Relaxed structures from a DFT study of Y on Al's site at the I2 stacking fault on (0001) in AlN (P63mc)

They can include metastable forms and reference structures, such as a clean host or a free molecule. Learned potentials proposed many of the starting structures, and made any amorphous part.

A guest at one site (Al119N120Y), relaxed in r2SCAN:
240
Lattice="9.3213 -5.3817 0 0 10.7633 0 -1.5536 -0.8969 24.9637" pbc="T T T"
Al 3.107 -0.026 0.038
Al 1.53 2.704 0.038
Al 4.683 2.704 0.038
N 4.66 -2.694 1.875
N 7.764 -2.689 1.875
N 0.002 0.002 1.874
N 3.107 -0.027 1.919
N 6.211 0.002 1.874
N 1.53 2.705 1.919
N 4.684 2.705 1.919
N 7.77 2.693 1.875
N -0.004 5.384 1.875
N 3.107 5.379 1.874
N 6.217 5.384 1.875
N 1.553 8.069 1.875
Al 6.214 -3.588 2.471
Al 1.546 -0.905 2.487
Al 4.667 -0.905 2.487
Al 7.766 -0.896 2.471
Al -0.011 1.793 2.487
Al 3.107 1.794 2.451
Al 6.224 1.793 2.487
Al 1.549 4.495 2.487
Al 4.664 4.495 2.487
Al 7.769 4.486 2.471
Al -0.001 7.176 2.471
Al 3.107 7.174 2.471
N 6.214 -3.587 4.366
N 1.547 -0.9 4.377
N 4.666 -0.9 4.377
N 7.768 -0.897 4.366
N -0.006 1.791 4.377
N 3.107 1.794 4.36
N 6.22 1.791 4.377
N 1.553 4.492 4.377
N 4.66 4.492 4.377
N 7.766 4.485 4.366
N -0.001 7.176 4.366
N 3.107 7.177 4.366
Al 4.661 -2.693 4.965
Al 7.765 -2.69 4.965
Al -0.003 -0.001 4.968
Al 3.106 0.002 4.956
Al 6.217 -0.001 4.968
Al 1.554 2.69 4.956
Al 4.659 2.69 4.956
Al 7.77 2.692 4.965
Al -0.002 5.383 4.965
Al 3.107 5.385 4.968
Al 6.216 5.384 4.965
Al 1.553 8.071 4.965
N 4.66 -2.692 6.858
N 7.766 -2.69 6.858
N -0.001 0 6.86
N 3.106 0 6.853
N 6.214 0 6.86
N 1.553 2.691 6.853
N 4.66 2.691 6.853
N 7.769 2.692 6.858
N -0.002 5.382 6.858
N 3.107 5.383 6.86
N 6.215 5.383 6.858
N 1.553 8.071 6.858
Al 1.554 -0.897 7.449
Al 4.659 -0.896 7.448
Al 0 1.795 7.449
Al 3.106 1.794 7.446
Al 6.213 1.795 7.448
Al 1.553 4.484 7.448
Al 4.661 4.484 7.448
Al 6.214 -3.587 7.452
Al 7.767 -0.897 7.452
Al 7.768 4.485 7.453
Al 0 7.176 7.452
Al 3.106 7.176 7.452
N 6.213 -3.587 9.345
N 1.553 -0.897 9.343
N 4.659 -0.896 9.343
N 7.767 -0.897 9.345
N 0 1.794 9.343
N 3.106 1.794 9.342
N 6.214 1.795 9.342
N 1.553 4.484 9.343
N 4.661 4.485 9.342
N 7.768 4.485 9.345
N 0 7.175 9.345
N 3.106 7.175 9.345
Al 4.659 -2.69 9.936
Al 7.768 -2.691 9.937
Al 0 0.001 9.938
Al 3.106 0.001 9.937
Al 6.212 0.001 9.935
Al 1.553 2.69 9.937
Al 4.66 2.691 9.935
Al 7.768 2.691 9.936
Al 0 5.381 9.936
Al 3.107 5.38 9.935
Al 6.214 5.382 9.936
Al 1.553 8.073 9.937
N 4.658 -2.69 11.842
N 7.767 -2.691 11.843
N 0 0.001 11.845
N 3.106 0.001 11.845
N 6.212 0.002 11.841
N 1.553 2.69 11.845
N 4.66 2.691 11.841
N 7.769 2.692 11.842
N -0.001 5.38 11.842
N 3.107 5.38 11.841
N 6.215 5.383 11.842
N 1.553 8.073 11.843
Al 7.768 -4.483 12.45
Al 3.105 -1.793 12.45
Al 6.213 -1.793 12.444
Al 4.659 0.899 12.449
Al 7.767 0.897 12.445
Al -0.001 3.586 12.45
Al 3.107 3.586 12.449
Al 6.214 3.588 12.444
Al 1.553 6.278 12.444
Al 4.66 6.279 12.445
Al 0.001 8.97 12.45
Al 1.553 0.897 12.453
N 6.213 -1.793 14.347
N 7.767 0.897 14.349
N 6.214 3.588 14.347
N 1.553 6.278 14.347
N 4.66 6.279 14.349
N 7.769 -4.483 14.357
N 3.104 -1.793 14.357
N 1.553 0.897 14.361
N 4.658 0.899 14.357
N -0.001 3.585 14.357
N 3.107 3.585 14.357
N 0.002 8.971 14.357
Al 6.212 -3.585 14.954
Al 1.553 -0.894 14.969
Al 4.662 -0.898 14.954
Al 7.765 -0.896 14.954
Al 0.002 1.792 14.969
Al 3.104 1.792 14.969
Al 6.216 1.796 14.954
Al 1.553 4.487 14.954
Al 4.663 4.485 14.954
Al 7.766 4.484 14.954
Al 0.001 7.173 14.954
Al 3.106 7.173 14.954
N 6.21 -3.584 16.844
N 4.664 -0.899 16.842
N 7.763 -0.895 16.844
N 6.217 1.797 16.844
N 1.553 4.49 16.842
N 4.665 4.486 16.844
N 7.763 4.482 16.842
N 0.001 7.171 16.844
N 3.105 7.171 16.844
N 1.553 -0.892 16.872
N 0.003 1.792 16.872
N 3.103 1.792 16.872
Al 7.755 -4.49 17.434
Al 3.117 -1.801 17.434
Al 6.215 -1.794 17.446
Al 4.672 0.892 17.434
Al 7.767 0.897 17.441
Al -0.002 3.601 17.434
Al 3.108 3.601 17.434
Al 6.213 3.587 17.446
Al 1.553 6.28 17.446
Al 4.66 6.279 17.441
Al -0.011 8.962 17.434
Al 1.553 0.897 17.487
N 7.741 -4.494 19.319
N 3.128 -1.812 19.319
N 6.215 -1.794 19.344
N 4.687 0.887 19.319
N 7.767 0.897 19.332
N -0.005 3.616 19.319
N 3.111 3.616 19.319
N 6.213 3.587 19.344
N 1.553 6.28 19.344
N 4.66 6.279 19.332
N -0.022 8.951 19.319
N 1.553 0.897 19.429
Al 6.201 -3.585 19.94
Al 1.553 -0.97 19.898
Al 4.659 -0.896 19.936
Al 7.759 -0.887 19.94
Al -0.064 1.831 19.898
Al 3.17 1.831 19.898
Al 6.227 1.796 19.94
Al 1.553 4.484 19.936
Al 4.669 4.495 19.94
Al 7.768 4.485 19.935
Al -0.005 7.163 19.94
Al 3.111 7.163 19.94
N 1.553 -1.168 21.749
N -0.235 1.93 21.749
N 3.341 1.93 21.749
N 6.161 -3.569 21.838
N 4.64 -0.885 21.842
N 7.725 -0.86 21.838
N 6.266 1.812 21.838
N 1.553 4.461 21.842
N 4.702 4.521 21.838
N 7.788 4.497 21.842
N -0.011 7.121 21.838
N 3.117 7.121 21.838
Al 7.696 -4.461 22.433
Al 3.121 -1.867 22.433
Al 6.198 -1.785 22.436
Y 1.553 0.897 22.378
Al 4.731 0.921 22.433
Al -0.057 3.638 22.433
Al 3.163 3.638 22.433
Al 6.229 3.597 22.436
Al 1.553 6.261 22.436
Al -0.015 8.896 22.433
Al 7.767 0.897 22.451
Al 4.66 6.279 22.451
N 7.766 -4.479 24.339
N 3.102 -1.798 24.339
N 6.209 -1.791 24.339
N 4.662 0.903 24.339
N 7.767 0.897 24.349
N -0.006 3.586 24.339
N 3.112 3.586 24.339
N 6.219 3.591 24.339
N 1.553 6.273 24.339
N 4.66 6.279 24.349
N 0.004 8.965 24.339
N 1.553 0.897 24.576
Al 6.209 -3.583 24.943
Al -1.549 -0.894 24.937
Al 4.655 -0.894 24.937
Al 7.761 -0.895 24.943
Al 6.218 1.798 24.943
Al 1.553 4.479 24.937
Al 4.666 4.486 24.943
Al 0.001 7.17 24.943
Al 3.105 7.17 24.943

A guest at one site (Al119N120Y), relaxed in r2SCAN:
240
Lattice="9.3213 -5.3817 0 0 10.7633 0 -1.5536 -0.8969 24.9637" pbc="T T T"
N 4.666 -2.694 1.867
N 7.772 -2.687 1.867
N 3.109 -0.006 1.867
N 6.214 0 1.877
N 1.549 2.695 1.867
N 4.656 2.688 1.867
N 7.762 2.693 1.867
N 0 5.387 1.867
N 3.107 5.382 1.877
N 6.213 5.376 1.867
N 1.559 8.074 1.867
N 0 0 2.104
Al 6.219 -3.591 2.464
Al 1.577 -0.91 2.529
Al 4.665 -0.901 2.471
Al 7.77 -0.891 2.471
Al 0 1.821 2.529
Al 3.102 1.791 2.464
Al 6.208 1.792 2.471
Al 1.552 4.491 2.471
Al 4.656 4.481 2.471
Al 7.745 4.472 2.529
Al 0 7.182 2.464
Al 3.113 7.174 2.471
N 6.217 -3.589 4.365
N 1.577 -0.91 4.41
N 4.664 -0.898 4.366
N 7.768 -0.893 4.366
N 0 1.821 4.41
N 3.104 1.792 4.365
N 6.211 1.792 4.366
N 1.554 4.488 4.366
N 4.658 4.483 4.366
N 7.744 4.471 4.41
N 0 7.179 4.365
N 3.11 7.174 4.366
Al 0 0 4.943
Al 4.662 -2.692 4.962
Al 7.761 -2.682 4.978
Al 3.118 0.002 4.978
Al 6.214 0 4.962
Al 1.56 2.7 4.978
Al 4.659 2.69 4.962
Al 7.764 2.681 4.978
Al 0 5.384 4.962
Al 3.107 5.382 4.962
Al 6.204 5.383 4.978
Al 1.558 8.063 4.978
N 4.66 -2.69 6.858
N 7.762 -2.687 6.868
N 0 0 6.851
N 3.113 0.004 6.868
N 6.214 0 6.857
N 1.56 2.694 6.868
N 4.662 2.692 6.858
N 7.768 2.684 6.868
N 0 5.381 6.858
N 3.107 5.382 6.857
N 6.209 5.385 6.868
N 1.554 8.066 6.868
Al 1.552 -0.896 7.447
Al 0 1.793 7.447
Al 7.769 4.486 7.447
Al 6.211 -3.586 7.459
Al 4.663 -0.897 7.456
Al 7.767 -0.894 7.456
Al 3.11 1.796 7.459
Al 6.213 1.793 7.456
Al 1.554 4.487 7.456
Al 4.659 4.484 7.456
Al 0 7.172 7.459
Al 3.109 7.174 7.456
N 1.554 -0.897 9.344
N 4.662 -0.898 9.349
N 7.768 -0.895 9.349
N 0 1.794 9.344
N 6.213 1.793 9.349
N 1.553 4.487 9.349
N 4.659 4.484 9.349
N 7.768 4.485 9.344
N 3.109 7.175 9.349
N 6.213 -3.587 9.351
N 3.108 1.795 9.351
N 0 7.175 9.351
Al 4.661 -2.691 9.944
Al 7.769 -2.691 9.94
Al 0 0 9.937
Al 3.107 0 9.94
Al 6.215 0 9.943
Al 1.553 2.691 9.94
Al 4.661 2.691 9.944
Al 7.767 2.692 9.94
Al 0 5.382 9.944
Al 3.107 5.382 9.943
Al 6.215 5.381 9.94
Al 1.554 8.074 9.94
N 4.66 -2.691 11.849
N 7.768 -2.691 11.847
N 0 0 11.845
N 3.107 0 11.847
N 6.215 0 11.849
N 1.554 2.691 11.847
N 4.661 2.691 11.849
N 7.768 2.691 11.847
N 0 5.382 11.849
N 3.107 5.382 11.849
N 6.215 5.381 11.847
N 1.553 8.073 11.847
Al 7.768 -4.485 12.452
Al 3.106 -1.793 12.452
Al 6.215 -1.795 12.453
Al 1.553 0.897 12.452
Al 4.661 0.897 12.453
Al 7.768 0.898 12.454
Al 0 3.587 12.452
Al 3.107 3.588 12.453
Al 6.215 3.588 12.454
Al 1.553 6.28 12.453
Al 4.662 6.278 12.454
Al 0 8.97 12.452
N 7.768 -4.486 14.359
N 3.106 -1.793 14.357
N 6.215 -1.795 14.358
N 1.552 0.896 14.358
N 4.662 0.897 14.358
N 7.768 0.899 14.36
N 0 3.586 14.357
N 3.108 3.588 14.358
N 6.215 3.588 14.36
N 1.552 6.28 14.358
N 4.662 6.278 14.36
N -0.001 8.97 14.359
Al 6.216 -3.589 14.964
Al 1.552 -0.898 14.964
Al 4.661 -0.897 14.96
Al 7.768 -0.897 14.959
Al -0.001 1.793 14.964
Al 3.107 1.794 14.959
Al 6.214 1.796 14.965
Al 1.554 4.485 14.96
Al 4.662 4.484 14.965
Al 7.768 4.485 14.967
Al 0 7.178 14.964
Al 3.107 7.176 14.959
N 7.768 -0.896 16.849
N 3.107 1.794 16.849
N 3.108 7.175 16.849
N 6.217 -3.589 16.859
N 1.551 -0.899 16.859
N 4.661 -0.897 16.851
N -0.003 1.793 16.859
N 6.214 1.797 16.859
N 1.554 4.485 16.851
N 4.663 4.483 16.859
N 7.768 4.485 16.862
N 0.001 7.179 16.859
Al 3.109 -1.796 17.444
Al 6.215 -1.791 17.444
Al 1.555 0.898 17.443
Al 4.658 0.897 17.444
Al 7.768 0.895 17.444
Al -0.001 3.59 17.444
Al 3.105 3.586 17.444
Al 1.556 6.278 17.444
Al 4.659 6.28 17.444
Al 7.768 -4.488 17.46
Al 6.217 3.589 17.46
Al -0.003 8.971 17.46
N 3.111 -1.797 19.335
N 6.215 -1.789 19.335
N 1.558 0.899 19.333
N 4.656 0.896 19.335
N 7.768 0.892 19.333
N -0.001 3.593 19.335
N 3.104 3.584 19.335
N 1.558 6.277 19.335
N 4.656 6.281 19.333
N 7.768 -4.489 19.363
N 6.218 3.59 19.363
N -0.004 8.972 19.363
Al 6.204 -3.58 19.925
Al 1.566 -0.891 19.926
Al 4.661 -0.897 19.932
Al 7.768 -0.898 19.937
Al 0.011 1.802 19.926
Al 3.108 1.794 19.937
Al 6.213 1.781 19.925
Al 1.554 4.485 19.932
Al 4.649 4.49 19.925
Al 0.001 7.163 19.925
Al 3.106 7.176 19.937
Al 7.768 4.485 19.978
N 6.192 -3.569 21.81
N 1.58 -0.887 21.81
N 4.661 -0.897 21.823
N 7.768 -0.898 21.835
N 0.022 1.812 21.81
N 3.108 1.794 21.835
N 6.209 1.766 21.81
N 1.554 4.485 21.823
N 4.634 4.495 21.81
N 0.005 7.148 21.81
N 3.106 7.176 21.835
N 7.768 4.485 21.921
Al 7.768 -4.411 22.39
Al 3.12 -1.796 22.431
Al 6.21 -1.781 22.431
Al 1.553 0.897 22.427
Al 4.652 0.887 22.431
Al 7.768 0.898 22.427
Al 0.005 3.6 22.431
Al 3.094 3.586 22.431
Al 6.151 3.551 22.39
Al 1.562 6.268 22.431
Al 4.661 6.278 22.427
Al 0.064 8.933 22.39
N 7.768 -4.214 24.24
N 5.98 3.452 24.24
N 0.235 8.834 24.24
N 3.16 -1.812 24.329
N 6.204 -1.739 24.329
N 1.533 0.885 24.334
N 4.619 0.86 24.329
N 7.768 0.921 24.334
N 0.011 3.643 24.329
N 3.054 3.57 24.329
N 1.596 6.242 24.329
N 4.681 6.267 24.334
Al 6.2 -3.514 24.924
Al 1.625 -0.921 24.924
Al 4.661 -0.897 24.942
Al 7.768 -0.879 24.928
Al 6.158 1.744 24.924
Al 3.091 1.785 24.928
Al 0.015 1.867 24.924
Al 1.554 4.485 24.942
Al 4.59 4.461 24.924
Y 7.768 4.485 24.869
Al 0.056 7.126 24.924
Al 3.123 7.167 24.928
